Relaxed structures from a DFT study of a vacancy of O in SiO2 (P3221)

They can include metastable forms and reference structures, such as a clean host or a free molecule. Learned potentials proposed many of the starting structures, and made any amorphous part.

A periodic cell (O95Si48, charge +1, net moment 1 μB), relaxed in HSE06:
143
Lattice="-12.2981 4.2602 0 -2.4596 -12.7805 0 7.3788 4.2602 10.8321" pbc="T T T"
Si -13.422 -6.255 0
Si -10.961 -2.023 0.013
Si -1.114 -2.016 0.04
Si -8.492 2.223 0.007
O -2.16 -6.202 0.409
O -4.601 -10.304 0.605
O -7.054 -6.054 0.619
O -11.973 -5.998 0.645
O -4.48 -1.944 0.612
O -9.494 -1.809 0.636
O -11.98 2.717 0.559
O -7.083 2.474 0.73
O -4.602 -6.785 1.149
O -9.571 1.74 1.119
O -2.136 -11.002 1.16
O -9.516 -6.765 1.154
O -6.997 -2.476 1.186
O -11.998 -2.404 1.195
O -4.598 1.789 1.183
O -1.937 -2.652 1.478
Si -1.218 -6.487 1.68
Si -10.99 2.138 1.717
Si -3.591 -10.729 1.785
Si -10.962 -6.494 1.8
Si -6.057 -6.527 1.792
Si -8.476 -2.257 1.806
Si -3.607 -2.262 1.907
Si -6.04 2.005 1.866
O 0.507 -3.436 2.243
O -11.486 -7.865 2.46
O -6.578 -7.877 2.489
O -1.66 -7.767 2.523
O -8.976 -3.628 2.479
O -6.495 0.612 2.537
O -1.637 0.691 2.49
O -1.398 -5.16 2.619
O -4.027 -3.626 2.606
Si -1.008 -3.632 2.697
O -3.535 -9.568 2.897
O -10.886 -5.363 2.942
O -5.969 -5.367 2.911
O -8.437 -1.102 2.928
O 1.394 -1.086 2.927
O -3.509 -1.038 2.915
O -5.978 3.138 3.009
Si -7.527 -8.48 3.646
Si -2.623 -8.46 3.618
Si -9.967 -4.224 3.606
Si -7.509 0.002 3.637
Si -2.606 0.11 3.631
Si -9.973 4.306 3.608
Si -5.084 -4.273 3.67
O -1.367 -2.993 4.095
O -10.928 -3.072 4.199
O -6.021 -3.101 4.233
O -8.45 1.168 4.224
O 1.359 1.166 4.231
O -3.593 -7.364 4.281
O -8.478 -7.336 4.258
O -3.561 1.229 4.26
O -1.713 -9.125 4.766
O -9.085 -4.845 4.806
O -1.72 -0.538 4.812
O -9.077 3.653 4.775
O -4.155 3.705 4.838
O -4.219 -4.9 4.866
O -6.681 -0.66 4.855
Si 1.324 -6.267 5.424
Si -8.563 -6.232 5.432
Si -1.247 -1.973 5.364
Si -8.557 2.265 5.403
Si 1.268 2.273 5.4
Si -3.67 -6.287 5.477
Si -6.115 -2.043 5.453
Si -3.645 2.314 5.462
O 0.255 -1.898 5.913
O 2.724 2.507 6.042
O -7.108 -5.992 6.08
O -2.214 -6.037 6.104
O -9.518 -1.966 6.127
O -4.655 -1.776 6.076
O -7.126 2.511 6.092
O -2.199 2.539 6.129
O 0.262 -6.771 6.542
O -2.198 -2.511 6.537
O 2.71 -2.536 6.518
O 0.262 1.746 6.545
O -4.671 -6.809 6.626
O -7.059 -2.654 6.608
O -4.663 1.771 6.588
O -7.109 6.04 6.588
Si 1.244 -2.304 7.132
Si -6.125 -6.511 7.246
Si -1.174 -6.542 7.226
Si -3.639 -2.278 7.224
Si -6.12 1.988 7.237
Si -1.167 1.993 7.244
Si 3.716 1.991 7.199
Si -8.503 -2.43 7.284
O 0.742 -3.668 7.818
O 3.207 0.598 7.82
O -1.653 -7.942 7.86
O -4.132 -3.668 7.863
O -6.642 0.599 7.857
O -1.707 0.611 7.865
O -4.247 4.916 7.891
O 3.308 -8.047 8.023
O 1.284 -1.134 8.246
O 3.881 -5.54 8.399
O -6.021 -5.407 8.416
O -1.09 -5.442 8.402
O -3.543 -1.171 8.389
O -6.039 3.089 8.421
O -1.021 3.062 8.443
O 3.752 3.092 8.382
Si 2.263 -0.063 8.946
Si -5.047 -4.284 9.037
Si -0.156 -4.283 9.01
Si -7.549 -0.078 9.006
Si -2.612 -0.028 9.037
Si 2.222 -8.589 9.085
Si -5.084 4.208 9.058
Si -0.065 4.203 9.054
O 3.697 -3.277 9.606
O 1.334 -7.396 9.68
O -5.96 -3.139 9.701
O -1.085 -3.142 9.658
O -3.557 1.083 9.721
O 1.376 1.065 9.677
O -0.993 5.329 9.73
O -6.017 5.295 9.84
O 3.194 -0.748 10.071
O -4.091 -4.933 10.165
O 0.798 -4.883 10.165
O -6.58 -0.626 10.176
O -1.649 -0.641 10.174
O -4.073 3.608 10.154
O 0.933 3.592 10.176
O 5.422 3.482 10.361
Si 3.703 -2.124 10.724
Si 1.304 -6.256 10.828
Si -1.138 -2.023 10.817
Si 1.382 2.19 10.823

A periodic cell (O95Si48, charge -1, net moment 1 μB), relaxed in HSE06:
143
Lattice="-12.2981 4.2602 0 -2.4596 -12.7805 0 7.3788 4.2602 10.8321" pbc="T T T"
Si -13.449 -6.268 0.023
Si -8.599 -6.262 0.03
Si -3.629 -6.311 0.03
Si -1.169 -1.999 0.003
O -4.627 -10.288 0.617
O -4.65 -1.724 0.645
O -7.064 2.467 0.592
O -12 -6.058 0.674
O -2.181 -6.105 0.693
O -7.12 -6.024 0.653
O -9.567 -1.713 0.702
O -12.013 2.489 0.654
O -11.998 -2.605 1.055
O -9.525 1.794 1.118
O -2.173 -11.016 1.17
O -9.545 -6.858 1.214
O -4.66 -6.788 1.17
O -7.094 -2.486 1.163
O -2.189 -2.476 1.153
O -4.618 1.763 1.165
Si -3.634 -10.773 1.792
Si -1.105 -6.605 1.788
Si -10.994 -6.544 1.836
Si -6.113 -6.51 1.805
Si -8.544 -2.244 1.817
Si -3.643 -2.23 1.796
Si -10.972 1.988 1.782
Si -6.086 2.001 1.783
O -4.153 -3.618 2.431
O -11.425 0.572 2.399
O -6.595 0.627 2.448
O -1.691 0.628 2.434
O -1.596 -7.965 2.505
O -11.56 -7.888 2.517
O -6.635 -7.883 2.456
O -9.048 -3.622 2.474
O -3.572 -9.635 2.926
O -0.983 -5.456 2.919
O -6.059 3.141 2.921
O -10.908 -5.4 2.971
O -6.013 -5.382 2.958
O 1.378 -1.181 2.968
O -8.445 -1.141 2.992
O -3.565 -1.119 2.961
Si -2.602 -8.559 3.627
Si -7.588 -8.51 3.591
Si -9.987 -4.254 3.615
Si -0.075 -4.293 3.552
Si -5.066 -4.25 3.6
Si -7.512 0.005 3.62
Si -2.613 0.011 3.607
Si -10.035 4.238 3.652
O -1.001 -3.117 4.136
O -8.522 -7.368 4.238
O -3.507 -7.363 4.21
O -10.933 -3.127 4.27
O -5.973 -3.107 4.275
O -8.449 1.143 4.264
O 1.284 1.064 4.313
O -3.529 1.156 4.255
O -4.116 -4.882 4.737
O -1.662 -0.651 4.728
O -4.218 3.642 4.747
O -1.77 -9.235 4.823
O -9.056 -4.865 4.782
O 0.821 -4.88 4.759
O -6.576 -0.609 4.779
O -9.096 3.618 4.809
Si -1.131 -2.045 5.333
Si -8.58 -6.266 5.412
Si -3.607 -6.267 5.381
Si 1.308 -6.262 5.424
Si -6.041 -1.982 5.431
Si -8.552 2.243 5.439
Si -3.605 2.3 5.403
Si 1.136 2.15 5.509
O 0.291 -1.785 6.048
O -2.165 2.661 5.99
O -7.133 -6.055 6.078
O -2.169 -6.025 6.058
O -9.535 -1.772 6.071
O -4.604 -1.709 6.08
O -7.112 2.503 6.098
O 2.598 2.416 6.154
O -2.169 -2.636 6.405
O -4.643 -6.766 6.507
O -4.638 1.778 6.532
O -7.167 6.028 6.533
O 0.292 -6.735 6.581
O 2.736 -2.552 6.577
O -7.065 -2.496 6.572
O 0.115 1.612 6.619
Si -6.062 -6.486 7.204
Si -1.172 -6.524 7.225
Si -8.517 -2.263 7.221
Si 1.285 -2.279 7.22
Si -3.491 -2.128 7.184
Si -6.058 2.018 7.223
Si 3.701 1.98 7.237
Si -1.402 1.865 7.277
O -1.679 -7.91 7.852
O -9.048 -3.637 7.87
O 0.747 -3.647 7.871
O -6.576 0.649 7.898
O 3.282 0.59 7.926
O -4.093 4.958 7.945
O -4.051 -3.415 7.982
O -3.14 -0.893 8.11
O -5.914 -5.283 8.264
O -1.144 3.121 8.339
O -1.113 -5.405 8.386
O 3.867 -5.404 8.376
O 1.391 -1.163 8.377
O 3.826 3.125 8.369
O -5.967 3.157 8.361
Si -2.197 0.23 8.906
Si 2.305 -8.524 9.018
Si -0.187 -4.258 9.037
Si -5.012 -4.178 9.01
Si -7.505 -0.005 9.038
Si -0.193 4.22 8.973
Si 2.319 -0.036 9.055
Si -5.046 4.278 9.052
O -3.378 1.227 9.562
O -1.093 5.397 9.625
O 1.365 -7.389 9.664
O 3.825 -3.161 9.695
O -6.02 -3.133 9.704
O -1.107 -3.121 9.691
O 1.401 1.104 9.707
O -6.018 5.401 9.682
O -4.105 -4.874 10.146
O 0.749 3.611 10.143
O 0.762 -4.893 10.179
O 3.248 -0.669 10.212
O -6.575 -0.628 10.198
O -4.16 3.646 10.232
O 5.701 3.64 10.177
O -1.833 -0.65 10.318
Si 1.291 -6.267 10.821
Si -3.58 2.234 10.777
Si 1.279 2.257 10.821
Si -1.143 6.516 10.776

A periodic cell (O95Si48, charge +1, net moment 1 μB), relaxed in HSE06:
143
Lattice="-12.2981 4.2602 0 -2.4596 -12.7805 0 7.3788 4.2602 10.8321" pbc="T T T"
Si -10.975 -1.989 0.008
Si -1.142 -2.037 0.08
O -2.14 -6.184 0.435
O -4.605 -10.298 0.616
O -11.953 -6.053 0.61
O -7.041 -6.038 0.578
O -4.476 -1.953 0.632
O -9.5 -1.73 0.595
O -11.991 2.681 0.56
O -7.094 2.467 0.733
O -9.485 -6.778 1.143
O -7.012 -2.431 1.134
O -9.58 1.704 1.073
O -4.603 1.753 1.144
O -2.136 -10.988 1.165
O -4.591 -6.751 1.156
O -11.977 -2.386 1.216
O -1.941 -2.678 1.519
Si -1.199 -6.483 1.705
Si -10.982 2.111 1.706
Si -3.59 -10.717 1.795
Si -10.942 -6.529 1.769
Si -6.063 -6.507 1.768
Si -8.489 -2.214 1.756
Si -6.034 1.984 1.847
Si -3.613 -2.27 1.934
O 0.514 -3.45 2.265
O -11.449 -7.899 2.443
O -9.016 -3.605 2.37
O -6.57 -7.864 2.462
O -1.635 -7.781 2.525
O -6.487 0.596 2.531
O -1.633 0.707 2.508
O -4.049 -3.624 2.642
O -1.391 -5.172 2.661
Si -0.998 -3.646 2.732
O -3.537 -9.549 2.9
O -10.885 -5.382 2.895
O -6.029 -5.334 2.875
O -8.436 -1.103 2.917
O 1.421 -1.1 2.905
O -3.5 -1.038 2.928
O -5.944 3.118 2.984
Si -9.948 -4.238 3.517
Si -7.506 -8.492 3.618
Si -2.612 -8.45 3.621
Si -7.516 0.005 3.629
Si -2.599 0.111 3.645
Si -9.952 4.294 3.588
Si -5.153 -4.257 3.666
O -1.356 -3.003 4.127
O -8.472 -7.367 4.237
O -10.881 -3.119 4.224
O -6.076 -3.065 4.214
O -8.455 1.185 4.191
O 1.39 1.176 4.19
O -3.557 -7.329 4.275
O -3.564 1.215 4.283
O -9.014 -4.859 4.683
O -1.717 -9.131 4.774
O -1.702 -0.538 4.816
O -9.076 3.657 4.777
O -4.128 3.706 4.809
O -4.359 -4.916 4.887
O -6.709 -0.639 4.872
Si -8.556 -6.235 5.378
Si -1.237 -1.97 5.384
Si -8.552 2.262 5.388
Si 1.261 2.253 5.382
Si -3.763 -6.286 5.483
Si -6.128 -2.023 5.452
Si -3.639 2.323 5.465
Si 1.401 -7.231 5.851
O 0.266 -1.897 5.929
O -4.652 -1.773 6.048
O -7.129 -5.972 6.068
O -7.116 2.499 6.07
O 2.692 2.509 6.069
O -2.192 2.552 6.126
O -2.394 -5.916 6.21
O 0.083 -6.426 6.298
O -9.588 -2.107 6.29
O 2.726 -2.544 6.507
O 0.246 1.688 6.497
O -7.126 6.076 6.525
O -4.757 -6.911 6.582
O -7.039 -2.64 6.63
O -2.198 -2.489 6.556
O -4.656 1.81 6.606
Si 1.268 -2.302 7.137
Si -6.171 -6.527 7.236
Si -1.243 -6.427 7.197
Si -3.649 -2.255 7.22
Si -6.126 1.992 7.235
Si -1.153 1.997 7.228
Si 3.728 2.01 7.194
Si -8.454 -2.47 7.376
O -1.583 -7.885 7.809
O 0.774 -3.656 7.84
O 3.25 0.607 7.819
O -4.146 -3.637 7.871
O -6.63 0.594 7.852
O -1.713 0.642 7.883
O -4.341 4.929 7.889
O -8.842 -3.838 8.163
O 1.323 -1.122 8.24
O 3.912 -5.54 8.444
O -6.001 -5.421 8.394
O -1.094 -5.409 8.431
O -3.568 -1.131 8.372
O -6.095 3.085 8.429
O -0.942 3.09 8.392
O 3.806 3.091 8.396
Si 2.299 -0.052 8.941
Si -5.055 -4.286 9.03
Si -0.141 -4.258 9.018
Si -7.518 -0.068 9.024
Si -2.633 -0.002 9.038
Si 0.006 4.238 9.001
Si 2.268 -8.603 9.133
Si -5.154 4.214 9.066
O 1.376 -7.369 9.641
O 3.732 -3.264 9.627
O -1.08 -3.109 9.633
O -5.994 -3.161 9.699
O -3.574 1.111 9.724
O 1.407 1.081 9.659
O -0.94 5.347 9.684
O -6.086 5.298 9.853
O 3.225 -0.731 10.073
O 1.003 3.62 10.123
O -4.097 -4.935 10.158
O 0.796 -4.868 10.183
O -6.539 -0.618 10.185
O -1.677 -0.624 10.177
O -4.127 3.63 10.154
O 5.377 3.472 10.457
Si 3.728 -2.104 10.737
Si 1.31 -6.252 10.815
Si -6.042 -2.009 10.826
Si -1.133 -2.003 10.798
Si 1.404 2.214 10.797
Si -1.108 6.476 10.814

A periodic cell (O95Si48, charge +2), relaxed in HSE06:
143
Lattice="-12.2981 4.2602 0 -2.4596 -12.7805 0 7.3788 4.2602 10.8321" pbc="T T T"
Si -10.956 -1.995 0.005
Si -8.502 2.24 0.011
Si -1.111 -2.023 0.065
O -2.145 -6.167 0.408
O -4.6 -10.288 0.605
O -11.963 -6.04 0.597
O -7.045 -6.04 0.591
O -4.467 -1.928 0.6
O -9.488 -1.771 0.632
O -11.976 2.713 0.57
O -7.086 2.489 0.719
O -2.135 -10.998 1.148
O -9.496 -6.788 1.118
O -4.589 -6.742 1.147
O -9.568 1.751 1.133
O -11.979 -2.386 1.2
O -6.983 -2.435 1.186
O -4.604 1.786 1.155
O -1.934 -2.658 1.495
Si -10.953 -6.542 1.742
Si -1.206 -6.47 1.675
Si -10.987 2.146 1.736
Si -3.587 -10.722 1.782
Si -6.056 -6.507 1.773
Si -8.462 -2.218 1.789
Si -3.609 -2.251 1.906
Si -6.04 2.013 1.85
O 0.513 -3.427 2.272
O -11.471 -7.891 2.44
O -8.957 -3.614 2.44
O -6.565 -7.864 2.466
O -1.644 -7.76 2.509
O -6.502 0.621 2.526
O -1.636 0.7 2.486
O -1.379 -5.159 2.641
O -4.044 -3.616 2.595
Si -1.009 -3.624 2.711
O -3.521 -9.563 2.895
O -10.877 -5.386 2.875
O -6.008 -5.34 2.892
O 1.389 -1.071 2.942
O -3.508 -1.031 2.916
O -8.441 -1.102 2.951
O -5.964 3.146 2.992
Si -9.922 -4.29 3.51
Si -7.511 -8.472 3.622
Si -2.617 -8.442 3.601
Si -5.115 -4.251 3.647
Si -7.507 0.021 3.636
Si -2.605 0.121 3.629
Si -9.961 4.316 3.607
O -1.366 -2.999 4.116
O -8.467 -7.315 4.223
O -10.921 -3.12 4.161
O -6.042 -3.069 4.213
O -8.455 1.18 4.222
O 1.405 1.208 4.226
O -3.587 -7.337 4.25
O -3.56 1.241 4.257
O -1.699 -9.084 4.762
O -9.128 -4.844 4.799
O -1.714 -0.528 4.807
O -9.065 3.673 4.777
O -4.147 3.724 4.824
O -4.273 -4.885 4.855
O -6.689 -0.638 4.867
Si -3.723 -6.274 5.447
Si -8.568 -6.245 5.417
Si -6.09 -2.017 5.437
Si -1.241 -1.958 5.369
Si -8.545 2.282 5.399
Si 1.277 2.309 5.395
Si -3.636 2.333 5.453
Si 1.427 -6.839 5.62
O 0.268 -1.889 5.906
O -7.132 -5.963 6.077
O -2.282 -5.986 6.11
O -4.632 -1.766 6.056
O -7.111 2.523 6.082
O -2.185 2.556 6.112
O 2.73 2.595 6.051
O -9.527 -2.094 6.218
O 0.151 -6.698 6.458
O 2.723 -2.525 6.514
O 0.276 1.774 6.537
O -4.707 -6.829 6.59
O -7.024 -2.646 6.605
O -2.181 -2.492 6.552
O -4.648 1.801 6.59
O -7.127 6.033 6.559
Si 1.256 -2.29 7.126
Si -6.144 -6.506 7.235
Si -1.286 -6.495 7.243
Si -3.628 -2.258 7.225
Si -6.108 2.007 7.233
Si -1.161 2.007 7.232
Si 3.713 2.009 7.193
Si -8.401 -2.463 7.381
O 0.765 -3.676 7.788
O 3.173 0.63 7.802
O -1.67 -7.918 7.853
O -4.126 -3.647 7.865
O -6.627 0.613 7.85
O -1.697 0.625 7.855
O -4.277 4.931 7.881
O -8.91 -3.812 8.094
O 1.288 -1.133 8.252
O 3.899 -5.509 8.402
O -6.013 -5.398 8.395
O -1.082 -5.415 8.395
O -3.55 -1.142 8.381
O -6.049 3.099 8.426
O -1.023 3.074 8.436
O 3.792 3.127 8.362
Si 2.256 -0.048 8.944
Si -5.052 -4.272 9.027
Si -0.135 -4.254 8.996
Si -7.524 -0.04 9.015
Si -2.611 -0.003 9.027
Si 2.252 -8.594 9.133
Si -5.099 4.223 9.059
Si -0.079 4.213 9.058
O 3.713 -3.25 9.61
O -1.067 -3.105 9.612
O 1.367 -7.367 9.652
O -5.997 -3.132 9.664
O -3.547 1.116 9.713
O 1.37 1.078 9.679
O -0.998 5.347 9.727
O -6.032 5.313 9.839
O 3.213 -0.716 10.055
O -4.11 -4.918 10.169
O 0.803 -4.867 10.154
O -6.566 -0.611 10.179
O -1.658 -0.62 10.173
O -4.081 3.636 10.156
O 0.946 3.612 10.158
O 5.407 3.481 10.42
Si 3.717 -2.088 10.722
Si 1.31 -6.239 10.821
Si -6.051 -1.999 10.812
Si -1.127 -2.005 10.788
Si 1.395 2.212 10.814

A periodic cell (O95Si48), relaxed in HSE06:
143
Lattice="-12.2981 4.2602 0 -2.4596 -12.7805 0 7.3788 4.2602 10.8321" pbc="T T T"
Si -6.069 -10.514 -0.001
Si -10.953 -2.025 0.005
Si -1.112 -2.009 0.035
O -2.159 -6.223 0.397
O -11.974 2.73 0.545
O -4.593 -10.3 0.607
O -7.057 -6.053 0.626
O -11.977 -5.962 0.648
O -4.473 -1.945 0.622
O -9.486 -1.819 0.623
O -7.071 2.481 0.731
O -4.603 -6.79 1.141
O -9.562 1.753 1.101
O -2.128 -10.986 1.165
O -9.527 -6.745 1.157
O -6.998 -2.49 1.177
O -12 -2.397 1.176
O -4.583 1.804 1.201
O -1.926 -2.639 1.472
Si -1.215 -6.486 1.674
Si -10.983 2.145 1.699
Si -3.584 -10.718 1.789
Si -10.967 -6.453 1.814
Si -6.052 -6.522 1.794
Si -8.478 -2.265 1.808
Si -3.585 -2.26 1.909
Si -6.03 2.017 1.872
O 0.522 -3.436 2.209
O -6.572 -7.868 2.5
O -11.497 -7.838 2.45
O -1.66 -7.768 2.513
O -8.979 -3.622 2.491
O -6.479 0.625 2.543
O -1.624 0.701 2.497
O -1.42 -5.151 2.59
O -4.015 -3.616 2.617
Si -0.969 -3.648 2.716
O -3.536 -9.555 2.898
O -5.947 -5.362 2.91
O -8.419 -1.08 2.892
O 1.403 -1.082 2.912
O -3.498 -1.028 2.912
O -10.887 -5.339 2.958
O -5.978 3.156 3.01
Si -2.614 -8.45 3.619
Si -10.009 -4.155 3.643
Si -7.507 0.009 3.631
Si -2.596 0.115 3.635
Si -9.972 4.315 3.597
Si -7.527 -8.466 3.654
Si -5.07 -4.267 3.679
O -1.367 -2.963 4.076
O -6.017 -3.103 4.239
O -10.96 -3.024 4.194
O -8.432 1.19 4.211
O 1.348 1.161 4.225
O -3.581 -7.353 4.284
O -8.474 -7.324 4.267
O -3.551 1.236 4.263
O -1.714 -9.131 4.762
O -9.086 -4.827 4.802
O -6.673 -0.655 4.841
O -1.716 -0.53 4.82
O -9.071 3.664 4.76
O -4.155 3.708 4.841
O -4.205 -4.896 4.873
Si 1.225 -5.961 5.287
Si -8.566 -6.201 5.427
Si -1.239 -1.972 5.363
Si -8.554 2.275 5.394
Si 1.271 2.271 5.394
Si -3.647 -6.282 5.49
Si -6.137 -2.042 5.457
Si -3.644 2.318 5.466
O 0.254 -1.876 5.925
O -9.538 -1.92 6.039
O 2.726 2.483 6.034
O -7.105 -5.975 6.075
O -2.207 -6.043 6.128
O -4.67 -1.771 6.076
O -7.121 2.527 6.084
O -2.201 2.549 6.139
O 0.321 -6.766 6.529
O -2.206 -2.51 6.522
O 2.722 -2.509 6.521
O 0.261 1.744 6.536
O -4.674 -6.81 6.617
O -7.085 -2.637 6.605
O -4.665 1.772 6.586
O -7.099 6.055 6.591
Si 1.251 -2.302 7.13
Si -6.124 -6.503 7.237
Si -1.092 -6.548 7.197
Si -8.583 -2.394 7.198
Si -3.645 -2.275 7.211
Si -6.125 1.991 7.232
Si -1.159 2.003 7.246
Si 3.724 2 7.197
O -6.655 0.605 7.846
O 3.232 0.6 7.825
O -1.617 -7.939 7.857
O -4.137 -3.662 7.855
O 0.754 -3.637 7.857
O -1.703 0.622 7.865
O -4.253 4.924 7.88
O 3.278 -8.017 7.988
O 1.293 -1.115 8.234
O 3.846 -5.533 8.364
O -6.012 -5.408 8.417
O -1.075 -5.449 8.401
O -3.536 -1.168 8.378
O -6.035 3.091 8.417
O -0.997 3.071 8.44
O 3.742 3.094 8.384
Si 2.277 -0.059 8.941
Si -5.039 -4.284 9.035
Si -0.154 -4.29 9.014
Si -7.575 -0.093 8.976
Si -2.606 -0.029 9.031
Si -0.031 4.214 9.042
Si 2.22 -8.572 9.057
Si -5.079 4.211 9.052
O 3.688 -3.282 9.595
O 1.329 -7.404 9.701
O -1.092 -3.159 9.678
O -5.943 -3.148 9.72
O -3.556 1.077 9.716
O 1.395 1.072 9.674
O -0.969 5.329 9.726
O -6.006 5.29 9.847
O -4.068 -4.931 10.149
O 3.2 -0.751 10.069
O -6.598 -0.639 10.146
O -4.054 3.605 10.131
O 0.803 -4.88 10.178
O -1.638 -0.647 10.16
O 0.945 3.593 10.182
O 5.438 3.486 10.326
Si 3.704 -2.134 10.715
Si -6.041 -1.984 10.829
Si -1.141 -2.026 10.821
Si 1.39 2.191 10.828
Si -1.093 6.487 10.827

A periodic cell (O95Si48, charge +1, net moment 1 μB), relaxed in HSE06:
143
Lattice="-12.2981 4.2602 0 -2.4596 -12.7805 0 7.3788 4.2602 10.8321" pbc="T T T"
Si -13.491 -6.254 0.013
Si -3.638 -6.293 0.023
Si -6.057 -2.018 0.008
Si -1.163 -2.001 0.005
Si -10.976 -1.941 0.002
Si -8.501 2.295 0.003
O -4.618 -10.282 0.645
O -2.169 -6.093 0.647
O -12.015 -5.983 0.604
O -4.602 -1.804 0.646
O -11.992 2.482 0.623
O -7.068 -6.03 0.657
O -9.533 -1.725 0.659
O -7.052 2.534 0.659
O -9.569 -6.674 1.082
O -11.998 -2.564 1.073
O -9.513 1.791 1.145
O -2.161 -10.994 1.204
O -4.623 -6.774 1.202
O -7.085 -2.493 1.154
O -2.145 -2.52 1.174
O -4.609 1.752 1.161
Si -3.63 -10.77 1.82
Si -1.133 -6.574 1.784
Si -11.016 -6.485 1.768
Si -6.077 -6.529 1.836
Si -3.602 -2.291 1.813
Si -8.529 -2.246 1.817
Si -10.975 1.999 1.778
Si -6.059 1.998 1.813
O -11.534 -7.867 2.412
O -9.064 -3.634 2.427
O -11.439 0.591 2.404
O -6.599 0.615 2.434
O -6.598 -7.906 2.48
O -1.611 -7.946 2.485
O -4.127 -3.662 2.468
O -1.68 0.627 2.463
O -10.934 -5.389 2.943
O -1.013 -5.431 2.912
O 1.374 -1.14 2.939
O -3.569 -9.645 2.975
O -6.019 -5.402 2.985
O -3.537 -1.163 2.963
O -8.46 -1.14 2.982
O -5.975 3.089 2.999
Si -7.513 -8.543 3.643
Si -2.603 -8.53 3.617
Si -9.986 -4.262 3.594
Si -5.08 -4.261 3.623
Si -0.087 -4.284 3.555
Si -7.525 0.011 3.608
Si -2.608 -0.023 3.605
Si -9.991 4.265 3.575
O -3.51 -7.35 4.223
O -10.924 -3.13 4.244
O -6.021 -3.113 4.246
O -1.014 -3.112 4.154
O -8.452 1.158 4.244
O -8.454 -7.416 4.292
O -3.554 1.102 4.264
O 1.355 1.12 4.253
O -9.051 -4.9 4.739
O -9.053 3.655 4.734
O -1.763 -9.194 4.835
O -4.16 -4.873 4.801
O 0.808 -4.887 4.751
O -6.596 -0.607 4.772
O -1.678 -0.641 4.775
O -4.106 3.606 4.8
Si -1.128 -2.044 5.346
Si -8.541 -6.266 5.42
Si -3.615 -6.261 5.405
Si 1.31 -6.271 5.403
Si -6.09 -1.995 5.404
Si -3.689 2.19 5.429
Si 1.275 2.21 5.429
Si -8.546 2.28 5.396
O -4.62 -1.757 6.021
O -7.093 -6.01 6.071
O -2.174 -6.015 6.074
O -9.535 -1.79 6.053
O 0.279 -1.764 6.069
O -7.112 2.544 6.075
O 2.699 2.465 6.112
O -2.255 2.341 6.192
O -2.158 -2.621 6.449
O -4.627 -6.813 6.534
O 2.745 -2.483 6.55
O 0.291 -6.761 6.554
O -7.071 -2.486 6.585
O -4.703 1.698 6.563
O 0.252 1.658 6.602
O -7.105 6.037 6.569
Si -3.55 -2.208 7.12
Si -6.056 -6.492 7.204
Si -1.153 -6.518 7.213
Si -8.537 -2.277 7.221
Si 1.302 -2.264 7.214
Si -6.132 2.012 7.233
Si 3.753 1.995 7.246
Si -1.135 2.056 7.265
O -1.673 -7.911 7.853
O -9.043 -3.661 7.867
O 0.8 -3.65 7.858
O -6.663 0.647 7.887
O 3.261 0.609 7.9
O -4.118 4.935 7.902
O -4.074 -3.417 8.014
O -3.266 -0.88 8.042
O -5.9 -5.322 8.298
O -1.073 -5.411 8.384
O 3.801 -5.418 8.381
O 1.364 -1.137 8.373
O -5.978 3.134 8.378
O -1.058 3.108 8.447
O 3.825 3.123 8.392
Si 2.312 -8.521 9.031
Si -0.132 -4.269 9.017
Si -5.038 -4.196 9.047
Si -7.586 -0.009 9.034
Si 2.314 -0.018 9.043
Si -2.516 0.093 9.022
Si -5.075 4.294 9.027
Si -0.095 4.287 9.063
O -1.063 -3.103 9.639
O -3.427 1.252 9.591
O 1.381 -7.369 9.66
O -6.05 -3.144 9.719
O 3.765 -3.148 9.691
O 1.362 1.124 9.673
O -6.033 5.412 9.663
O -1.039 5.419 9.685
O -1.547 -0.578 10.081
O -4.099 -4.854 10.178
O 0.78 -4.878 10.196
O -6.628 -0.625 10.178
O 3.225 -0.648 10.213
O 0.834 3.637 10.195
O 5.689 3.641 10.207
O -4.141 3.68 10.198
Si 1.307 -6.262 10.83
Si -1.115 -1.996 10.8
